Relaxed structures: Cmcm YGe(010) on P-3m1 MgBr2(0001)

3 cells of YGe(010) on 4 of MgBr2(0001), with [001] along [11-20]; the film is strained by +3.2% and −3.0% in the plane and +0.1% along its normal. The learned potential PET-MAD placed the film on the substrate, for up to three pairs of terminations. DFT then relaxed up to 6 Å on each side of the interface, with the rest of the substrate held and the rest of the film rigid, and the same atoms of each slab alone.

The interface (24 Br, 18 Ge, 12 Mg and 18 Y atoms), relaxed in r2SCAN+rVV10:
72
Lattice="3.8236 0 0 0 13.2454 0 0 0 46.08" pbc="T T F"
Br 1.914 1.105 7.098
Br 0.002 4.416 7.098
Br 1.914 7.728 7.098
Br 0.002 11.039 7.098
Mg 0 0.002 8.601
Mg 1.912 3.314 8.601
Mg 0 6.625 8.601
Mg 1.912 9.937 8.601
Br 0.003 2.209 10.096
Br 1.914 5.52 10.096
Br 0.003 8.832 10.096
Br 1.914 12.143 10.096
Br 1.912 1.104 13.356
Br 0 4.415 13.356
Br 1.912 7.726 13.356
Br 0 11.038 13.356
Mg 0 0 14.853
Mg 1.912 3.311 14.853
Mg 0 6.623 14.853
Mg 1.912 9.934 14.853
Br 0 2.208 16.351
Br 1.912 5.519 16.351
Br 0 8.83 16.351
Br 1.912 12.142 16.351
Br 1.895 1.047 19.402
Br 3.802 4.447 19.444
Br 1.9 7.707 19.608
Br 3.798 10.984 19.56
Mg 3.801 0.007 20.939
Mg 1.893 3.267 20.869
Mg 3.805 6.566 21.078
Mg 1.891 9.919 21.082
Br 3.812 2.201 22.363
Br 1.881 5.401 22.533
Br 1.877 12.188 22.52
Br 0 8.783 22.624
Y 1.689 4.267 25.674
Y 1.681 8.662 25.695
Y 1.69 13.048 25.673
Ge 3.597 2.032 26.1
Ge 3.598 6.457 26.103
Ge 3.598 10.864 26.102
Ge 1.689 2.033 27.95
Ge 1.684 6.451 27.962
Ge 1.685 10.865 27.966
Y 3.598 4.245 28.524
Y 3.598 8.659 28.533
Y 3.598 13.067 28.526
Y 1.686 2.034 30.919
Y 1.686 6.449 30.919
Y 1.686 10.864 30.919
Ge 3.598 4.242 31.495
Ge 3.598 8.657 31.495
Ge 3.598 13.072 31.495
Ge 1.686 4.242 33.305
Ge 1.686 8.657 33.305
Ge 1.686 13.072 33.305
Y 3.598 2.034 33.88
Y 3.598 6.449 33.88
Y 3.598 10.864 33.88
Y 1.682 4.242 36.248
Y 1.682 8.658 36.248
Y 1.682 13.073 36.248
Ge 3.592 2.036 36.847
Ge 3.592 6.451 36.847
Ge 3.592 10.866 36.847
Ge 1.68 2.04 38.679
Ge 1.68 6.455 38.679
Ge 1.68 10.87 38.679
Y 3.59 4.25 39.104
Y 3.59 8.665 39.104
Y 3.59 13.08 39.104

The strained slab of Cmcm YGe(010) alone (18 Ge and 18 Y atoms), relaxed in r2SCAN+rVV10:
36
Lattice="3.8236 0 0 0 13.2454 0 0 0 26.88" pbc="T T F"
Y 1.68 4.231 6.724
Y 1.68 8.646 6.724
Y 1.68 13.061 6.724
Ge 3.592 2.023 7.136
Ge 3.592 6.438 7.136
Ge 3.592 10.853 7.136
Ge 1.68 2.022 9
Ge 1.68 6.437 9
Ge 1.68 10.852 9
Y 3.592 4.229 9.57
Y 3.592 8.644 9.57
Y 3.592 13.06 9.57
Y 1.682 2.02 11.959
Y 1.682 6.435 11.959
Y 1.682 10.85 11.959
Ge 3.594 4.228 12.534
Ge 3.594 8.643 12.534
Ge 3.594 13.058 12.534
Ge 1.682 4.228 14.345
Ge 1.682 8.643 14.345
Ge 1.682 13.058 14.345
Y 3.594 2.02 14.92
Y 3.594 6.435 14.92
Y 3.594 10.85 14.92
Y 1.679 4.228 17.288
Y 1.679 8.644 17.288
Y 1.679 13.059 17.288
Ge 3.588 2.022 17.887
Ge 3.588 6.437 17.887
Ge 3.588 10.852 17.887
Ge 1.676 2.026 19.719
Ge 1.676 6.441 19.719
Ge 1.676 10.857 19.719
Y 3.586 4.236 20.144
Y 3.586 8.651 20.144
Y 3.586 13.066 20.144

The interface (24 Br, 18 Ge, 12 Mg and 18 Y atoms), relaxed in r2SCAN+rVV10:
72
Lattice="3.8236 0 0 0 13.2454 0 0 0 46.08" pbc="T T F"
Br 1.914 1.105 6.6
Br 0.002 4.416 6.6
Br 1.914 7.728 6.6
Br 0.002 11.039 6.6
Mg 0 0.002 8.103
Mg 1.912 3.314 8.103
Mg 0 6.625 8.103
Mg 1.912 9.937 8.103
Br 0.003 2.209 9.598
Br 1.914 5.52 9.598
Br 0.003 8.832 9.598
Br 1.914 12.143 9.598
Br 1.912 1.104 12.858
Br 0 4.415 12.858
Br 1.912 7.726 12.858
Br 0 11.038 12.858
Mg 0 0 14.355
Mg 1.912 3.311 14.355
Mg 0 6.623 14.355
Mg 1.912 9.934 14.355
Br 0 2.208 15.853
Br 1.912 5.519 15.853
Br 0 8.83 15.853
Br 1.912 12.142 15.853
Br 1.922 1.147 18.979
Br 0.004 11.016 18.968
Br 1.922 7.681 19.143
Br 3.813 4.461 19.154
Mg 0.005 13.241 20.436
Mg 1.925 9.961 20.5
Mg 1.912 3.29 20.587
Mg 3.819 6.644 20.698
Br 1.908 12.17 21.942
Br 0.02 2.142 22.016
Br 0.032 8.916 22.063
Br 1.873 5.494 22.205
Ge 3.252 3.137 25.607
Ge 3.257 7.542 25.607
Ge 3.274 11.961 25.599
Y 1.355 5.343 25.734
Y 1.349 0.926 25.814
Y 1.347 9.747 25.805
Y 3.268 3.139 28.399
Y 3.267 7.538 28.398
Y 3.263 11.96 28.398
Ge 1.354 0.926 29.033
Ge 1.354 5.339 29.033
Ge 1.353 9.75 29.033
Ge 3.266 0.923 30.802
Ge 3.266 5.338 30.802
Ge 3.266 9.754 30.802
Y 1.354 3.131 31.377
Y 1.354 7.546 31.377
Y 1.354 11.961 31.377
Y 3.266 0.923 33.763
Y 3.266 5.338 33.763
Y 3.266 9.754 33.763
Ge 1.354 3.131 34.338
Ge 1.354 7.546 34.338
Ge 1.354 11.961 34.338
Ge 3.265 3.132 36.116
Ge 3.265 7.547 36.116
Ge 3.265 11.962 36.116
Y 1.353 0.922 36.718
Y 1.353 5.337 36.718
Y 1.353 9.753 36.718
Y 3.26 3.131 39.292
Y 3.26 7.546 39.292
Y 3.26 11.961 39.292
Ge 1.348 0.922 39.554
Ge 1.348 5.338 39.554
Ge 1.348 9.753 39.554

The strained slab of Cmcm YGe(010) alone (18 Ge and 18 Y atoms), relaxed in r2SCAN+rVV10:
36
Lattice="3.8236 0 0 0 13.2454 0 0 0 28" pbc="T T F"
Ge 3.271 3.13 7.028
Ge 3.271 7.545 7.028
Ge 3.271 11.96 7.028
Y 1.359 0.923 7.245
Y 1.359 5.338 7.245
Y 1.359 9.753 7.245
Y 3.272 3.13 9.83
Y 3.272 7.545 9.83
Y 3.272 11.96 9.83
Ge 1.36 0.922 10.464
Ge 1.36 5.338 10.464
Ge 1.36 9.753 10.464
Ge 3.272 0.923 12.232
Ge 3.272 5.338 12.232
Ge 3.272 9.753 12.232
Y 1.36 3.13 12.807
Y 1.36 7.545 12.807
Y 1.36 11.96 12.807
Y 3.272 0.923 15.193
Y 3.272 5.338 15.193
Y 3.272 9.753 15.193
Ge 1.36 3.13 15.768
Ge 1.36 7.545 15.768
Ge 1.36 11.96 15.768
Ge 3.271 3.131 17.546
Ge 3.271 7.546 17.546
Ge 3.271 11.961 17.546
Y 1.359 0.921 18.147
Y 1.359 5.337 18.147
Y 1.359 9.752 18.147
Y 3.266 3.13 20.723
Y 3.266 7.545 20.723
Y 3.266 11.96 20.723
Ge 1.354 0.922 20.984
Ge 1.354 5.337 20.984
Ge 1.354 9.752 20.984
